Relaxed structures from a DFT study of interstitial H in amorphous In-Zn oxide (In:Zn = 1:2)

They can include metastable forms and reference structures, such as a clean host or a free molecule. Learned potentials proposed many of the starting structures, and made any amorphous part.

A periodic cell (HIn24O84Zn48, charge -1), relaxed in r2SCAN:
157
Lattice="12.4829 0 0 0 12.4829 0 0 0 12.4829" pbc="T T T"
Zn 2.582 0.049 0.126
O 12.292 11.889 0.117
In 4.9 7.902 0.31
O 8.073 3.7 0.433
In 8.37 9.004 0.623
O 11.591 2.952 0.684
O 2.311 4.521 0.651
O 8.943 6.814 0.746
O 7.477 11.151 0.794
Zn 5.571 11.405 0.822
O 9.467 0.919 0.908
Zn 11.467 0.989 0.857
O 11.426 8.506 0.898
O 2.852 7.73 0.969
O 2.161 1.617 1.145
O 5.011 2.763 1.066
O 5.749 6.029 1.108
O 2.276 10.782 1.059
Zn 9.67 2.971 1.228
Zn 4.265 4.58 1.415
O 11.355 5.78 1.477
In 0.431 4.463 1.591
O 5.147 9.625 1.728
Zn 6.813 3.034 1.8
Zn 3.82 1.677 2.199
In 0.528 11.305 2.184
Zn 12.285 7.699 2.384
In 8.329 12.219 2.379
O 4.72 12.396 2.44
O 12.207 0.69 2.691
In 9.502 6.094 2.719
O 8.42 8.905 2.695
In 3.539 10.623 2.803
O 9.642 3.938 2.95
Zn 2.808 7.22 2.859
O 7.434 1.51 3.043
O 1.055 6.349 3.006
O 3.765 5.513 3.129
O 10.013 11.366 3.127
Zn 5.822 5.99 3.218
Zn 6.565 9.383 3.152
Zn 1.241 1.706 3.313
O 6.319 4.116 3.297
O 12.38 9.622 3.28
O 0.556 3.634 3.475
In 10.205 9.425 3.745
O 1.988 11.752 3.665
O 3.018 2.399 3.824
O 10.829 7.367 3.841
Zn 5.875 0.515 3.907
O 2.95 8.891 3.914
O 6.934 11.256 3.887
O 5.75 7.805 4.03
Zn 10.925 0.22 4.101
Zn 8.561 2.736 4.105
Zn 11.215 3.536 4.117
In 2.502 4.418 4.396
O 8.247 6.159 4.402
Zn 12.481 6.035 4.61
Zn 1.18 9.245 4.737
O 10.335 1.942 4.794
In 5.765 3.624 5.247
Zn 4.321 8.417 5.306
O 5.315 1.538 5.434
H 5.634 5.422 5.449
Zn 7.085 7.348 5.399
Zn 1.251 12.061 5.436
O 0.978 1.568 5.547
O 10.954 4.928 5.514
O 0.485 7.691 5.713
Zn 7.277 10.924 5.721
O 7.83 3.232 5.848
O 11.673 12.06 5.779
O 10.248 9.502 5.89
In 3.032 1.81 6.002
O 1.245 5.093 5.956
Zn 11.093 7.69 5.967
O 3.722 3.786 6.073
In 8.882 5.215 6.195
O 7.202 9.116 6.246
O 3.716 6.935 6.385
O 1.139 10.324 6.375
O 3.268 12.306 6.505
In 11.568 1.523 6.551
O 4.569 9.84 6.624
Zn 5.154 0.098 6.901
Zn 8.035 1.576 6.898
Zn 11.66 10.521 6.917
O 7.113 12.299 7.012
Zn 12.127 4.758 7.091
O 7.172 6.217 7.116
In 1.786 6.831 7.136
Zn 8.85 8.709 7.143
O 9.819 7.035 7.181
Zn 5.252 6.254 7.288
O 9.819 1.247 7.629
In 2.836 10.437 7.554
Zn 6.003 9.448 7.917
O 11.843 3.106 7.979
Zn 3.252 4.171 7.958
O 2.541 2.344 8.171
O 9.114 4.648 8.239
O 12.306 6.321 8.405
O 5.155 4.561 8.517
O 2.07 8.5 8.561
O 5.097 1.028 8.685
Zn 9.661 2.938 8.68
O 7.595 2.11 8.809
Zn 5.833 2.809 8.765
O 5.461 7.713 8.83
O 11.61 10.105 8.809
Zn 7.273 5.243 8.95
O 2.499 5.705 8.866
O 8.179 9.169 8.877
O 12.179 0.434 9.109
In 10.076 6.312 9.177
In 6.963 0.043 9.345
In 0.787 2.211 9.259
O 5.854 10.764 9.362
O 2.733 11.4 9.388
Zn 10.301 0.616 9.461
Zn 3.401 1.057 9.563
In 0.211 8.359 9.63
In 3.593 7.492 9.698
Zn 0.738 5.382 9.94
In 9.767 9.927 9.891
Zn 7.038 8.053 10.009
O 8.935 11.912 10.02
O 8.165 6.463 10.244
O 10.709 8.007 10.345
In 0.801 11.644 10.317
O 9.911 2.325 10.54
Zn 4.327 10.805 10.5
Zn 4.727 4.524 10.613
O 6.699 4.266 10.688
O 0.763 3.619 10.764
O 10.897 5.271 10.821
O 1.855 0.95 10.863
O 3.955 2.757 10.865
Zn 7.964 2.71 11.087
O 0.827 6.903 11.203
O 3.811 9.04 11.209
O 0.677 9.761 11.174
Zn 11.275 3.473 11.313
O 4.093 6.214 11.301
O 6.985 1.009 11.353
Zn 5.212 1.634 11.891
O 6.794 8.228 11.949
O 4.426 12.198 11.949
Zn 2.263 2.809 11.991
O 9.646 10.207 11.97
Zn 8.572 12.271 11.968
In 7.451 5.691 12.178
Zn 2.318 6.246 12.248
In 11.017 6.841 12.178
Zn 2.172 9.234 12.331
Zn 11.543 10.115 12.424

A periodic cell (HIn24O84Zn48, charge -1), relaxed in HSE06:
157
Lattice="12.4829 0 0 0 12.4829 0 0 0 12.4829" pbc="T T T"
Zn 2.479 12.454 0.01
In 4.873 7.905 0.289
O 12.186 11.841 0.322
O 8.05 3.733 0.447
O 11.976 8.344 0.631
In 8.228 9.072 0.642
O 11.571 2.971 0.699
O 2.242 4.514 0.682
O 8.891 6.867 0.81
O 7.46 11.205 0.776
Zn 5.52 11.412 0.814
Zn 11.437 1.006 0.942
O 9.425 0.95 0.977
O 2.14 1.563 1.02
O 2.87 7.715 0.971
O 2.241 10.75 1.047
O 4.98 2.746 1.075
O 5.742 6.045 1.127
Zn 9.652 3.009 1.246
Zn 4.271 4.561 1.44
O 11.237 5.76 1.488
In 0.366 4.51 1.619
O 5.15 9.623 1.714
Zn 6.783 3.026 1.812
Zn 3.718 1.627 2.141
In 0.519 11.336 2.212
Zn 12.237 7.735 2.391
In 8.273 12.219 2.415
O 4.669 12.379 2.432
O 8.397 9.001 2.69
O 12.189 0.718 2.776
In 9.476 6.07 2.774
Zn 2.764 7.203 2.839
In 3.504 10.588 2.754
O 9.606 3.926 2.991
O 1.006 6.347 2.955
O 7.401 1.511 3.07
O 3.735 5.505 3.126
Zn 5.79 5.998 3.225
Zn 6.529 9.398 3.181
O 6.283 4.123 3.295
O 12.285 9.652 3.256
O 9.879 11.423 3.311
Zn 1.138 1.763 3.458
O 0.508 3.691 3.503
O 1.969 11.659 3.686
O 2.963 2.379 3.791
O 10.772 7.425 3.795
In 10.149 9.471 3.801
Zn 5.814 0.515 3.9
O 2.926 8.871 3.892
O 6.857 11.258 3.916
O 5.771 7.8 4.04
Zn 8.551 2.707 4.144
Zn 10.903 0.257 4.167
Zn 11.172 3.558 4.18
In 2.516 4.395 4.386
O 8.263 6.164 4.463
Zn 0.046 6.014 4.594
Zn 1.137 9.252 4.69
O 10.334 1.972 4.892
In 5.783 3.642 5.25
Zn 4.311 8.388 5.266
O 5.314 1.557 5.436
Zn 7.059 7.329 5.448
Zn 1.253 12.058 5.442
O 10.954 5.003 5.522
H 5.678 5.433 5.452
O 0.987 1.566 5.579
O 0.472 7.675 5.678
Zn 7.225 10.896 5.743
O 11.688 12.067 5.812
O 7.829 3.244 5.882
O 1.275 5.09 5.93
Zn 11.062 7.635 5.917
O 10.258 9.474 5.922
In 3.053 1.79 5.969
O 3.735 3.758 6.02
In 8.874 5.228 6.249
O 7.229 9.094 6.299
O 1.138 10.31 6.348
O 3.749 6.915 6.354
O 3.295 12.292 6.447
In 11.588 1.487 6.631
O 4.628 9.834 6.553
Zn 5.167 0.121 6.912
Zn 8.049 1.569 6.918
Zn 11.662 10.496 6.899
O 7.123 12.297 7.025
Zn 12.154 4.775 7.077
In 1.82 6.839 7.084
O 7.159 6.207 7.185
O 9.827 7.029 7.21
Zn 8.872 8.708 7.2
Zn 5.225 6.276 7.401
In 2.884 10.385 7.439
O 9.816 1.25 7.668
Zn 3.272 4.132 7.899
Zn 5.969 9.411 7.933
O 11.868 3.126 7.97
O 2.554 2.31 8.135
O 9.164 4.668 8.281
O 12.33 6.324 8.39
O 5.152 4.508 8.506
O 2.087 8.522 8.451
O 5.126 1.007 8.699
Zn 9.69 2.944 8.686
O 7.619 2.096 8.838
Zn 5.861 2.784 8.753
O 2.538 5.673 8.754
O 11.641 10.166 8.827
O 5.39 7.719 8.9
O 8.243 9.154 8.948
O 12.168 0.489 8.953
Zn 7.336 5.271 8.996
In 0.816 2.226 9.239
In 10.165 6.316 9.189
O 2.805 11.359 9.25
In 6.988 0.028 9.356
O 5.902 10.751 9.367
Zn 10.303 0.632 9.493
Zn 3.41 1.049 9.537
In 0.272 8.384 9.597
In 3.458 7.465 9.776
Zn 0.824 5.413 9.909
Zn 7.042 8.024 10.005
In 9.807 9.912 9.966
In 0.833 11.575 9.951
O 8.979 11.905 10.133
O 8.256 6.476 10.32
O 10.807 8.004 10.328
Zn 4.337 10.769 10.466
O 9.94 2.369 10.56
Zn 4.733 4.505 10.565
O 1.793 0.841 10.738
O 0.799 3.626 10.733
O 6.72 4.314 10.682
O 3.925 2.744 10.85
O 11.096 5.367 10.86
O 1.405 7.059 10.862
Zn 7.958 2.753 11.078
O 0.706 9.873 11.069
O 3.793 9.047 11.224
O 6.962 1.056 11.34
Zn 11.32 3.52 11.324
O 4.165 6.18 11.314
Zn 5.158 1.616 11.893
O 6.762 8.211 11.948
O 4.396 12.186 11.91
Zn 2.251 2.82 11.988
O 9.71 9.985 12.042
Zn 8.517 12.415 12.01
In 7.406 5.715 12.211
In 10.806 6.886 12.237
Zn 2.397 6.204 12.288
Zn 2.094 9.187 12.311
Zn 11.62 10.066 12.406

A periodic cell (HIn24O84Zn48, charge -1), relaxed in r2SCAN:
157
Lattice="12.4829 0 0 0 12.4829 0 0 0 12.4829" pbc="T T T"
O 12.217 11.836 0.124
Zn 2.589 0.053 0.244
In 4.865 7.936 0.332
O 11.584 2.913 0.638
O 8.026 3.807 0.629
O 2.214 4.55 0.567
In 8.3 9.012 0.824
Zn 11.479 0.966 0.879
O 2.823 7.68 0.878
O 11.111 8.44 0.859
Zn 5.587 11.475 0.874
O 9.485 0.92 0.952
O 7.508 11.14 0.967
O 5.566 5.937 1.076
O 8.726 6.839 1.055
O 2.305 10.787 1.13
O 5.042 2.845 1.233
O 2.246 1.648 1.272
Zn 9.664 2.937 1.256
Zn 4.073 4.561 1.33
O 11.167 5.681 1.289
In 0.346 4.501 1.553
O 5.077 9.707 1.652
Zn 6.793 3.145 2.066
In 0.53 11.237 2.204
Zn 3.94 1.669 2.33
Zn 12.112 7.703 2.278
In 8.408 12.295 2.495
O 4.835 12.441 2.57
O 12.247 0.658 2.675
Zn 2.613 7.121 2.711
In 9.597 5.894 2.754
O 0.836 6.313 2.84
O 9.761 3.781 3.02
O 8.272 8.978 2.984
In 3.584 10.678 3.02
O 10.154 11.336 3.019
O 7.48 1.596 3.126
O 3.591 5.448 3.111
Zn 5.652 5.853 3.118
Zn 6.372 9.756 3.147
Zn 1.361 1.594 3.17
O 12.354 9.545 3.253
O 0.637 3.542 3.401
O 6.172 4.118 3.633
O 5.741 7.657 3.638
O 1.94 11.787 3.715
O 10.765 7.365 3.842
O 2.727 8.758 3.753
In 10.216 9.458 3.82
O 3.053 2.21 4.013
Zn 11.041 0.141 4.121
Zn 5.973 0.545 4.086
O 7.224 11.463 4.057
Zn 8.733 2.593 4.241
Zn 11.356 3.45 4.196
In 2.521 4.219 4.394
O 8.31 6.005 4.374
Zn 7.504 7.694 4.423
Zn 0.056 6.032 4.578
O 4.952 10.177 4.656
Zn 4.34 8.346 4.798
Zn 1.121 9.169 4.764
O 10.493 1.85 4.862
O 10.955 4.937 5.496
Zn 1.325 12.038 5.542
In 5.953 3.666 5.628
O 5.46 1.501 5.728
Zn 6.594 10.582 5.685
O 0.429 7.625 5.77
O 11.703 11.951 5.812
O 1.049 1.489 5.895
O 1.306 5.078 5.873
H 4.051 6.124 5.913
Zn 10.996 7.505 5.948
O 7.984 3.033 5.958
O 10.278 9.407 5.959
O 3.886 3.906 6.089
O 7.075 8.665 6.111
In 3.119 1.778 6.176
In 8.77 5.154 6.218
O 3.941 7.042 6.216
O 1.243 10.252 6.401
O 3.35 12.158 6.636
In 11.539 1.373 6.691
O 6.612 5.455 6.735
Zn 7.897 1.216 6.95
Zn 12.175 4.636 7.009
Zn 8.774 8.732 7.046
Zn 11.745 10.418 6.958
Zn 5.868 7.339 7.062
Zn 5.147 0.086 7.15
In 1.755 6.75 7.193
O 9.628 6.961 7.173
O 6.921 11.764 7.241
O 9.713 1.181 7.69
In 2.886 10.32 7.706
O 11.798 3.065 7.97
O 4.671 9.195 7.966
Zn 3.786 4.161 8.102
O 2.712 2.373 8.255
O 8.833 4.709 8.327
O 12.346 6.158 8.324
Zn 6.362 10.015 8.445
O 2.054 8.423 8.537
Zn 9.294 2.912 8.634
O 2.944 5.785 8.618
O 7.433 2.023 8.735
Zn 5.667 2.778 8.78
Zn 6.854 5.158 8.796
O 8.157 9.171 8.84
O 11.675 10.192 8.879
O 5.079 0.888 8.952
O 6.01 7.008 9.011
In 0.858 2.248 9.145
In 10.08 6.234 9.137
O 12.18 0.503 9.162
In 3.921 7.565 9.496
O 2.711 11.371 9.519
Zn 10.309 0.729 9.557
In 6.968 0.181 9.732
In 0.285 8.393 9.702
Zn 3.384 1.045 9.783
In 9.789 9.953 9.885
Zn 0.488 5.358 10.045
O 9.002 11.957 10.129
Zn 7.306 7.919 10.174
O 10.75 8.015 10.205
O 6.157 10.827 10.156
In 0.75 11.668 10.405
O 9.766 2.438 10.522
Zn 4.305 10.847 10.645
O 0.747 3.56 10.72
O 6.708 4.388 10.696
Zn 4.703 4.477 10.656
O 8.608 6.556 10.746
O 11.032 5.266 10.759
O 1.821 0.948 10.999
O 0.95 6.915 11.05
O 3.936 2.756 11.052
O 4.163 6.236 11.182
O 3.848 9.011 11.158
Zn 7.946 2.868 11.3
Zn 11.252 3.425 11.272
O 0.659 9.764 11.271
O 7.046 1.162 11.616
Zn 2.165 2.781 12.033
Zn 2.398 6.24 12.048
O 9.531 10.13 11.976
Zn 5.224 1.703 12.089
In 10.484 6.821 12.1
O 6.801 8.148 12.061
Zn 8.657 12.151 12.097
O 4.425 12.309 12.059
In 7.324 5.747 12.315
Zn 2.221 9.261 12.337
Zn 11.462 10.059 12.452

A periodic cell (HIn24O84Zn48, charge -1), relaxed in HSE06:
157
Lattice="12.4829 0 0 0 12.4829 0 0 0 12.4829" pbc="T T T"
O 12.22 11.818 0.169
Zn 2.612 0.062 0.256
In 4.862 7.929 0.305
O 11.589 2.906 0.641
O 8.029 3.81 0.64
O 2.189 4.563 0.557
O 11.148 8.411 0.82
In 8.286 9.006 0.818
Zn 11.472 0.954 0.909
O 2.834 7.685 0.862
Zn 5.583 11.466 0.881
O 9.484 0.914 0.97
O 7.513 11.139 0.97
O 5.558 5.93 1.053
O 8.727 6.84 1.055
O 2.314 10.793 1.132
O 2.248 1.656 1.279
O 5.034 2.84 1.254
Zn 9.672 2.944 1.266
Zn 4.057 4.551 1.321
O 11.144 5.656 1.28
In 0.336 4.516 1.55
O 5.074 9.694 1.64
Zn 6.788 3.141 2.078
In 0.556 11.24 2.212
Zn 3.932 1.658 2.345
Zn 12.101 7.731 2.289
In 8.397 12.29 2.497
O 4.824 12.43 2.575
O 12.264 0.643 2.696
Zn 2.603 7.114 2.686
In 9.602 5.902 2.751
O 0.821 6.327 2.816
O 9.754 3.794 3.026
O 8.275 8.98 2.967
In 3.588 10.66 3.017
Zn 1.344 1.642 3.148
O 7.487 1.588 3.133
O 3.577 5.436 3.104
Zn 5.634 5.846 3.095
Zn 6.367 9.745 3.134
O 10.122 11.35 3.062
O 12.338 9.567 3.246
O 0.634 3.577 3.398
O 6.183 4.128 3.646
O 5.753 7.644 3.633
O 2.723 8.742 3.744
O 1.948 11.73 3.731
O 10.749 7.389 3.818
In 10.203 9.471 3.824
O 3.034 2.211 4.022
O 7.218 11.453 4.046
Zn 11.053 0.137 4.136
Zn 5.975 0.53 4.088
Zn 8.736 2.596 4.245
Zn 11.345 3.469 4.196
In 2.537 4.214 4.401
O 8.348 6.013 4.388
Zn 7.508 7.684 4.414
Zn 0.101 6.033 4.572
O 4.951 10.165 4.637
Zn 4.342 8.336 4.773
Zn 1.121 9.172 4.757
O 10.504 1.859 4.86
O 10.975 4.965 5.487
Zn 1.329 12.033 5.548
In 5.96 3.653 5.626
O 5.453 1.498 5.726
Zn 6.595 10.562 5.669
O 0.422 7.621 5.766
O 11.703 11.958 5.833
O 1.055 1.478 5.91
O 1.339 5.092 5.868
H 4.047 6.146 5.928
Zn 10.973 7.48 5.91
O 10.271 9.392 5.947
O 7.987 3.031 5.963
O 3.896 3.881 6.076
O 7.078 8.652 6.111
In 3.114 1.769 6.18
In 8.764 5.154 6.225
O 3.964 7.064 6.219
O 1.244 10.247 6.406
In 11.537 1.38 6.675
O 6.62 5.434 6.728
O 3.349 12.163 6.654
Zn 7.909 1.194 6.96
Zn 12.188 4.637 6.994
Zn 11.739 10.405 6.954
Zn 5.88 7.312 7.053
Zn 8.776 8.717 7.053
Zn 5.149 0.097 7.163
In 1.73 6.766 7.206
O 9.629 6.95 7.18
O 6.908 11.742 7.222
O 9.728 1.188 7.691
In 2.867 10.331 7.72
O 11.832 3.049 7.938
O 4.644 9.226 8.004
Zn 3.778 4.179 8.077
O 2.709 2.372 8.257
O 8.841 4.713 8.324
O 12.343 6.139 8.311
Zn 6.364 10.026 8.444
O 2.027 8.432 8.539
Zn 9.267 2.908 8.641
O 2.957 5.82 8.587
O 7.432 1.993 8.733
Zn 5.662 2.756 8.782
Zn 6.857 5.165 8.799
O 8.16 9.169 8.846
O 11.638 10.173 8.874
O 5.084 0.871 8.972
O 6.009 7.016 9.003
In 0.857 2.242 9.13
In 10.08 6.234 9.141
O 12.189 0.505 9.223
In 3.918 7.583 9.477
O 2.701 11.375 9.526
Zn 10.304 0.729 9.555
In 0.276 8.412 9.715
In 6.97 0.185 9.761
Zn 3.389 1.076 9.79
In 9.781 9.945 9.889
Zn 0.467 5.361 10.041
O 9.006 11.951 10.147
Zn 7.308 7.908 10.175
O 10.751 8.006 10.201
O 6.168 10.837 10.154
In 0.773 11.688 10.435
O 9.765 2.444 10.519
Zn 4.313 10.854 10.63
O 0.739 3.551 10.693
O 6.718 4.403 10.709
Zn 4.719 4.5 10.656
O 11.024 5.268 10.758
O 8.613 6.554 10.756
O 1.839 0.949 11.018
O 0.954 6.92 11.023
O 3.942 2.78 11.063
O 3.853 9.017 11.149
O 4.154 6.258 11.161
Zn 7.95 2.875 11.314
Zn 11.256 3.424 11.272
O 0.664 9.787 11.262
O 7.043 1.175 11.62
Zn 2.159 2.79 12.025
Zn 2.394 6.255 12.033
O 9.524 10.101 11.976
Zn 5.218 1.712 12.099
In 10.482 6.814 12.098
O 6.8 8.141 12.067
Zn 8.659 12.151 12.108
O 4.438 12.312 12.061
In 7.334 5.742 12.324
Zn 2.236 9.277 12.329
Zn 11.457 10.051 12.446

A periodic cell (In24O84Zn48), relaxed in r2SCAN:
156
Lattice="12.4829 0 0 0 12.4829 0 0 0 12.4829" pbc="T T T"
O 12.161 11.83 0.065
Zn 2.608 0.156 0.283
In 4.838 7.935 0.314
O 8.139 3.788 0.504
O 2.25 4.619 0.518
O 9.384 0.773 0.625
O 11.694 2.934 0.609
Zn 11.351 1.013 0.82
O 8.884 6.777 0.839
In 8.264 8.863 0.766
O 7.49 11.033 0.842
Zn 5.571 11.448 0.802
O 5.627 5.885 0.95
O 2.782 7.772 0.942
O 11.466 8.391 0.919
Zn 10.02 3.847 1.09
O 2.277 10.88 1.106
O 5.086 2.866 1.213
Zn 4.11 4.569 1.249
O 2.289 1.76 1.295
O 11.21 5.518 1.377
O 5.055 9.717 1.612
In 0.508 4.49 1.657
Zn 6.866 3.182 1.983
In 0.493 11.286 2.166
Zn 4.001 1.685 2.34
In 8.369 12.259 2.324
Zn 12.296 7.86 2.518
O 12.223 0.714 2.579
O 4.894 12.454 2.561
In 9.584 6.137 2.781
Zn 2.697 7.145 2.777
O 10.146 11.341 2.831
O 0.905 6.326 2.926
O 8.276 8.856 2.908
O 7.545 1.584 2.97
O 9.771 3.992 3.023
Zn 5.671 5.843 3.049
In 3.589 10.713 3.01
O 3.627 5.421 3.053
Zn 6.364 9.713 3.1
Zn 1.371 1.604 3.193
O 12.347 9.689 3.377
O 0.728 3.572 3.509
O 6.215 4.117 3.591
O 5.665 7.654 3.559
O 1.951 11.9 3.638
O 10.799 7.483 3.846
O 2.7 8.826 3.75
In 10.136 9.541 3.825
Zn 10.951 0.182 3.97
Zn 6.11 0.497 4.033
O 3.132 2.199 4.034
Zn 8.748 2.668 4.039
O 7.306 11.367 3.977
Zn 11.358 3.532 4.156
O 8.336 6.1 4.429
In 2.708 4.228 4.461
Zn 7.373 7.696 4.463
O 4.965 10.175 4.592
O 10.488 1.895 4.713
Zn 0.209 5.937 4.671
Zn 1.136 9.163 4.827
Zn 4.307 8.364 4.862
Zn 1.093 11.964 5.355
O 11.12 4.991 5.51
In 6.092 3.662 5.614
O 0.958 1.418 5.702
O 6.104 1.435 5.748
Zn 6.55 10.588 5.675
O 11.57 11.917 5.672
O 8.174 3.206 5.786
O 0.471 7.58 5.789
Zn 11.007 7.525 5.93
O 10.163 9.386 5.927
In 2.972 1.636 6.129
O 1.522 4.985 6.065
O 6.93 8.609 6.13
O 4.024 3.599 6.161
In 8.881 5.173 6.221
O 3.868 7.102 6.212
O 1.189 10.326 6.421
In 11.483 1.397 6.538
O 3.546 12.201 6.587
Zn 7.945 1.427 6.746
O 6.656 5.365 6.85
Zn 11.597 10.444 6.906
Zn 5.668 7.132 6.972
Zn 8.663 8.615 6.999
Zn 12.213 4.681 7.112
In 1.987 6.854 7.105
Zn 5.284 0.304 7.188
O 9.674 6.95 7.205
O 6.828 11.585 7.329
O 9.727 1.08 7.575
In 2.821 10.502 7.694
Zn 3.106 4.121 7.762
O 11.85 2.993 7.894
O 4.499 9.41 8.111
O 2.568 2.286 8.186
O 9.036 4.563 8.248
O 12.299 6.17 8.424
Zn 6.288 9.991 8.419
O 7.541 1.944 8.6
O 1.997 8.397 8.589
Zn 9.346 2.787 8.731
O 11.526 9.949 8.743
Zn 7.044 5.363 8.831
O 2.724 5.602 8.813
O 8.069 9.107 8.787
O 5.751 7.115 8.931
O 5.126 1.038 9.004
O 12.249 0.288 9.08
In 0.751 2.119 9.187
In 10.076 6.109 9.206
Zn 10.367 0.498 9.38
In 3.878 7.868 9.539
O 2.715 11.508 9.535
In 7.074 0.077 9.556
In 0.165 8.281 9.616
Zn 3.382 1.118 9.742
Zn 6.114 2.654 9.7
Zn 0.959 5.356 9.825
In 9.729 9.754 9.816
Zn 7.1 7.973 10.078
O 9.046 11.791 10.061
O 8.147 6.332 10.241
O 6.207 10.818 10.202
O 6.197 4.431 10.341
O 10.652 7.874 10.291
O 10.032 2.172 10.494
In 0.798 11.671 10.526
O 0.779 3.612 10.616
Zn 4.3 4.746 10.629
Zn 4.349 10.983 10.605
O 1.784 1.028 11.015
O 3.857 2.896 10.96
O 10.578 5.12 10.995
Zn 11.374 3.419 11.184
O 3.907 6.495 11.195
O 0.612 6.766 11.166
O 3.851 9.197 11.246
O 0.659 9.692 11.178
O 6.891 1.422 11.275
Zn 8.567 2.155 11.858
Zn 2.128 2.834 12.009
O 6.778 8.053 11.997
O 9.603 9.899 11.957
Zn 8.834 11.732 12.005
Zn 5.148 1.799 12.064
In 7.386 5.657 12.108
O 4.422 12.412 12.067
Zn 2.194 6.414 12.159
In 11.012 6.779 12.161
Zn 2.221 9.358 12.357
Zn 11.528 9.992 12.428
